Relaxed crystal structures

LiGd2RuO6 (P21/c), relaxed in r2SCAN:
{"group": "P2_1/c", "cell": {"a": 5.321, "b": 5.72, "c": 9.209, "beta": 124.7}, "sites": [["Li", "2a", 0, 0, 0], ["Gd", "4e", 0.2297, 0.077, 0.7488], ["Ru", "2d", 0.5, 0, 0.5], ["O", "4e", 0.1477, 0.1811, 0.4489], ["O", "4e", 0.2671, 0.7082, 0.4421], ["O", "4e", 0.3642, 0.0363, 0.2554]]}

AlRuO4 (P21/c), relaxed in r2SCAN:
{"group": "P2_1/c", "cell": {"a": 5.824, "b": 4.494, "c": 5.358, "beta": 123.09}, "sites": [["Ru", "2a", 0, 0, 0], ["Al", "2b", 0.5, 0, 0], ["O", "4e", 0.1576, 0.3079, 0.3052], ["O", "4e", 0.6496, 0.3024, 0.304]]}
